Relaxed structures: F-43m BP(110) on Cmce BaSiN2(010)

3 cells of BP(110) on 1 of BaSiN2(010), with [1-1-2] along [100]; the film is strained by +1.0% and −3.4% in the plane and +0.4% along its normal. The learned potential PET-MAD placed the film on the substrate, for up to three pairs of terminations. DFT then relaxed up to 6 Å on each side of the interface, with the rest of the substrate held and the rest of the film rigid, and the same atoms of each slab alone.

The strained slab of F-43m BP(110) alone (42 B and 42 P atoms), relaxed in r2SCAN+rVV10:
84
Lattice="5.5994 0 0 0 7.5741 0 0 0 34.56" pbc="T T F"
P 3.755 2.515 6.672
P 0.022 5.04 6.671
P 1.889 7.564 6.671
B 3.598 0.7 7.167
B 5.465 3.225 7.166
B 1.732 5.749 7.166
B 0.986 0.512 8.427
P 1.011 2.422 8.439
B 2.852 3.037 8.427
P 2.878 4.947 8.439
B 4.719 5.561 8.428
P 4.745 7.471 8.439
P 3.79 2.427 10.039
P 0.057 4.951 10.04
P 1.924 7.476 10.04
B 3.787 0.513 10.061
B 0.054 3.038 10.061
B 1.921 5.563 10.062
B 0.991 0.509 11.655
P 0.993 2.422 11.658
B 2.857 3.034 11.654
P 2.86 4.947 11.659
B 4.724 5.559 11.655
P 4.726 7.472 11.658
B 3.788 0.508 13.262
P 3.791 2.424 13.262
B 0.055 3.033 13.262
P 0.058 4.948 13.262
B 1.922 5.557 13.262
P 1.924 7.473 13.262
B 0.989 0.508 14.869
P 0.991 2.424 14.868
B 2.855 3.033 14.869
P 2.857 4.948 14.868
B 4.721 5.557 14.869
P 4.724 7.473 14.868
B 3.788 0.508 16.476
P 3.791 2.424 16.475
B 0.055 3.033 16.476
P 0.058 4.948 16.475
B 1.922 5.557 16.476
P 1.924 7.473 16.475
B 0.989 0.508 18.082
P 0.991 2.424 18.082
B 2.855 3.033 18.082
P 2.857 4.948 18.082
B 4.721 5.557 18.082
P 4.724 7.473 18.082
B 3.788 0.508 19.689
P 3.791 2.424 19.689
B 0.055 3.033 19.689
P 0.058 4.948 19.689
B 1.922 5.557 19.689
P 1.924 7.473 19.689
B 0.989 0.508 21.296
P 0.991 2.424 21.295
B 2.855 3.033 21.296
P 2.857 4.948 21.295
B 4.721 5.557 21.296
P 4.724 7.473 21.295
B 3.788 0.508 22.902
P 3.791 2.424 22.902
B 0.055 3.033 22.902
P 0.058 4.948 22.902
B 1.922 5.557 22.902
P 1.924 7.473 22.902
B 0.988 0.509 24.497
P 0.989 2.427 24.512
B 2.854 3.034 24.497
P 2.856 4.951 24.512
B 4.721 5.559 24.497
P 4.722 7.476 24.512
B 3.791 0.508 26.138
P 3.814 2.418 26.113
B 0.058 3.033 26.138
P 0.081 4.943 26.113
B 1.925 5.558 26.138
P 1.948 7.468 26.113
B 0.804 0.683 27.392
B 2.67 3.207 27.392
B 4.537 5.732 27.392
P 0.967 2.497 27.879
P 2.834 5.021 27.879
P 4.7 7.546 27.879
